Relaxed surfaces of MgSb2S4 (Pnma)

Miller indices refer to the conventional cell with roughly a = 11.7 Å, b = 3.8 Å, c = 14.6 Å. A slab's termination, or an adsorbate's site, needn't be the most stable one. Unless it was free, the lattice is the bulk crystal's, which may come from another functional.

A (001) slab (4 Mg, 16 S and 8 Sb atoms), relaxed in r2SCAN:
28
Lattice="3.8244 0 0 0 11.6353 0 0 0 28.4572" pbc="T T F"
S 2.868 2.384 7.141
S 0.956 10.805 7.402
Mg 0.956 3.534 8.262
Sb 2.868 0.352 8.5
S 2.868 5.249 9.129
Sb 0.956 7.529 9.766
S 0.956 2.578 10.568
S 2.868 9.064 10.589
Sb 2.868 4.12 11.358
S 0.956 6.404 11.935
Sb 0.956 11.187 12.295
Mg 2.868 7.962 12.942
S 2.868 0.887 13.249
S 0.956 9.392 13.905
S 0.956 3.574 14.552
S 2.868 6.704 15.208
Mg 2.868 2.145 15.515
Sb 0.956 5.37 16.162
S 0.956 0.586 16.523
Sb 2.868 9.938 17.099
S 2.868 3.247 17.869
S 0.956 8.396 17.889
Sb 0.956 1.712 18.691
S 2.868 11.067 19.328
Sb 2.868 6.169 19.958
Mg 0.956 9.352 20.195
S 0.956 4.987 21.056
S 2.868 8.202 21.316

A (001) slab (4 Mg, 16 S and 8 Sb atoms), relaxed in r2SCAN:
28
Lattice="3.8244 0 0 0 11.6353 0 0 0 30.6737" pbc="T T F"
Sb 0.956 7.387 7.317
S 2.868 8.989 7.812
S 0.956 6.273 9.374
Sb 0.956 11.142 9.697
Mg 2.868 7.773 10.35
S 2.868 0.902 10.56
S 0.956 9.329 11.244
S 0.956 3.541 11.968
S 2.868 6.7 12.683
Mg 2.868 2.126 12.906
Sb 0.956 5.305 13.584
S 0.956 0.534 13.93
Sb 2.868 9.942 14.557
S 2.868 3.21 15.243
S 0.956 8.426 15.431
Sb 0.956 1.693 16.116
S 2.868 11.102 16.743
Sb 2.868 6.33 17.09
Mg 0.956 9.509 17.767
S 0.956 4.936 17.991
S 2.868 8.094 18.706
S 2.868 2.307 19.43
S 0.956 10.733 20.114
Mg 0.956 3.862 20.323
Sb 2.868 0.493 20.977
S 2.868 5.362 21.3
S 0.956 2.647 22.862
Sb 2.868 4.248 23.356

A (102) slab (8 Mg, 32 S and 16 Sb atoms), relaxed in r2SCAN:
56
Lattice="3.8244 0 0 0 27.551 0 0 0 26.3229" pbc="T T F"
S 0.956 4.668 7.175
Sb 0.956 0.995 7.432
S 0.956 15.017 8.153
S 2.868 7.625 8.425
Sb 2.868 16.724 8.373
S 0.956 26.383 8.408
S 0.956 10.53 8.543
Sb 2.868 12.152 8.463
Sb 2.868 5.238 8.706
S 2.868 1.836 8.857
S 0.956 18.993 9.131
S 0.956 22.448 9.099
Mg 2.868 20.804 9.369
Mg 0.956 8.242 9.966
Mg 2.868 27.034 10.048
Mg 0.956 14.547 10.725
S 2.868 12.885 10.764
S 2.868 16.47 10.793
S 2.868 24.784 11.337
Sb 0.956 23.158 11.403
Sb 0.956 2.606 11.478
S 0.956 6.116 11.453
Sb 0.956 18.628 11.618
S 0.956 0.206 11.749
S 2.868 9.11 11.66
S 2.868 20.377 11.827
Sb 2.868 7.014 12.949
S 2.868 3.198 13
S 0.956 14.525 13.322
Sb 0.956 10.709 13.373
S 0.956 24.898 14.496
S 2.868 17.517 14.574
S 0.956 8.614 14.663
Sb 2.868 26.646 14.705
Sb 2.868 15.117 14.845
S 2.868 11.607 14.87
Sb 2.868 22.116 14.92
S 0.956 20.491 14.986
S 0.956 1.254 15.53
Mg 2.868 3.176 15.598
S 0.956 4.838 15.559
Mg 0.956 18.241 16.275
Mg 2.868 9.482 16.357
Mg 0.956 24.471 16.954
S 2.868 22.826 17.224
S 2.868 26.282 17.191
S 0.956 15.887 17.466
Sb 0.956 12.485 17.617
S 2.868 7.193 17.78
Sb 0.956 0.999 17.95
Sb 0.956 5.572 17.86
S 0.956 10.098 17.898
S 2.868 18.892 17.914
S 2.868 2.706 18.17
Sb 2.868 16.728 18.891
S 2.868 13.055 19.148

A (101) slab (8 Mg, 32 S and 16 Sb atoms), relaxed in r2SCAN:
56
Lattice="3.8244 0 0 0 18.7862 0 0 0 37.2629" pbc="T T F"
S 0.956 7.45 6.994
Sb 2.868 7.277 8.585
S 2.868 9.595 9.329
S 0.956 12.324 10.403
Sb 2.868 13.883 10.846
Mg 0.956 9.678 10.908
S 0.956 16.677 11.476
S 0.956 7.215 11.704
Sb 2.868 18.236 12.191
S 2.868 10.024 12.889
S 2.868 13.844 13.269
Sb 2.868 7.599 13.372
S 0.956 1.396 13.622
Mg 0.956 15.43 13.786
Mg 2.868 3.016 14.417
S 2.868 17.263 14.424
S 0.956 4.679 14.712
Sb 0.956 10.978 14.949
S 0.956 8.594 15.532
Sb 0.956 0.262 15.863
S 0.956 14.57 16.222
S 2.868 1.863 16.627
S 2.868 11.324 16.723
Sb 0.956 4.627 17.137
Mg 2.868 8.829 17.288
S 2.868 6.194 17.545
Sb 2.868 14.7 17.864
S 2.868 17.095 18.207
S 0.956 8.897 19.056
Sb 0.956 11.292 19.399
S 0.956 1.013 19.718
Mg 0.956 17.163 19.975
Sb 2.868 2.58 20.125
S 0.956 14.668 20.54
S 0.956 5.344 20.636
S 2.868 11.422 21.041
Sb 2.868 6.945 21.4
S 2.868 17.399 21.731
Sb 2.868 15.015 22.314
S 2.868 2.527 22.551
Mg 0.956 4.191 22.846
S 0.956 8.73 22.838
Mg 2.868 10.563 23.477
S 2.868 5.811 23.641
Sb 0.956 18.393 23.89
S 0.956 12.149 23.994
S 0.956 15.969 24.374
Sb 0.956 7.757 25.072
S 2.868 18.778 25.559
S 2.868 9.315 25.787
Sb 0.956 12.109 26.417
Mg 2.868 16.315 26.355
S 2.868 13.668 26.86
S 0.956 16.398 27.934
Sb 0.956 18.716 28.678
S 2.868 18.543 30.269

A (103) slab (12 Mg, 48 S and 24 Sb atoms), relaxed in r2SCAN:
84
Lattice="3.8244 0 0 0 37.894 0 0 0 32.5969" pbc="T T F"
Sb 0.956 37.075 7.206
S 2.868 0.476 8.27
S 0.956 35.272 8.704
S 0.956 31.754 10.108
Mg 2.868 36.324 10.158
Sb 2.868 25.973 10.298
S 0.956 24.254 10.351
Mg 2.868 30.158 10.628
S 0.956 28.341 10.674
Sb 0.956 1.771 10.872
S 0.956 13.837 11.076
Sb 2.868 21.451 11.123
S 0.956 19.865 11.471
S 0.956 37.385 11.583
S 2.868 16.962 11.823
S 2.868 34.43 11.926
Sb 0.956 10.244 11.956
S 2.868 2.693 12.223
Sb 0.956 32.822 12.272
Sb 2.868 14.651 12.492
S 2.868 26.115 12.726
Mg 0.956 24.198 12.968
S 2.868 30.143 13.109
S 2.868 11.308 13.225
Mg 0.956 17.821 13.244
Sb 0.956 28.384 13.194
S 0.956 8.267 13.261
S 2.868 22.56 13.266
S 0.956 4.548 14.532
Mg 2.868 9.157 14.784
S 2.868 18.951 14.775
Mg 2.868 2.903 14.87
Sb 2.868 36.647 14.924
S 0.956 15.961 15.053
S 0.956 34.909 15.139
S 0.956 1.034 15.208
S 0.956 24.56 15.532
Sb 0.956 12.483 15.667
Sb 2.868 32.342 15.894
Sb 0.956 20.805 16.214
S 0.956 30.726 16.176
S 0.956 10.167 16.342
S 2.868 27.727 16.254
S 2.868 7.168 16.421
Sb 2.868 17.089 16.383
Sb 0.956 5.552 16.702
Sb 2.868 25.411 16.929
S 2.868 13.334 17.065
S 2.868 36.86 17.389
S 2.868 2.985 17.458
S 2.868 21.933 17.544
Sb 0.956 1.247 17.673
Mg 0.956 34.991 17.727
S 0.956 18.943 17.822
Mg 0.956 28.737 17.813
S 2.868 33.346 18.064
S 0.956 15.334 19.33
S 2.868 29.627 19.336
Sb 2.868 9.51 19.403
Mg 2.868 20.073 19.353
S 0.956 26.586 19.372
S 0.956 7.751 19.488
Mg 2.868 13.696 19.629
S 0.956 11.779 19.871
Sb 0.956 23.243 20.105
Sb 2.868 5.072 20.324
S 0.956 35.201 20.374
Sb 2.868 27.65 20.641
S 0.956 3.464 20.671
S 0.956 20.932 20.774
S 2.868 0.509 21.014
S 2.868 18.029 21.126
Sb 0.956 16.443 21.474
S 2.868 24.057 21.521
Sb 2.868 36.123 21.725
S 2.868 9.553 21.923
Mg 0.956 7.736 21.968
S 2.868 13.64 22.246
Sb 0.956 11.921 22.299
Mg 0.956 1.57 22.438
S 2.868 6.14 22.489
S 2.868 2.622 23.893
S 0.956 37.418 24.327
Sb 2.868 0.819 25.39
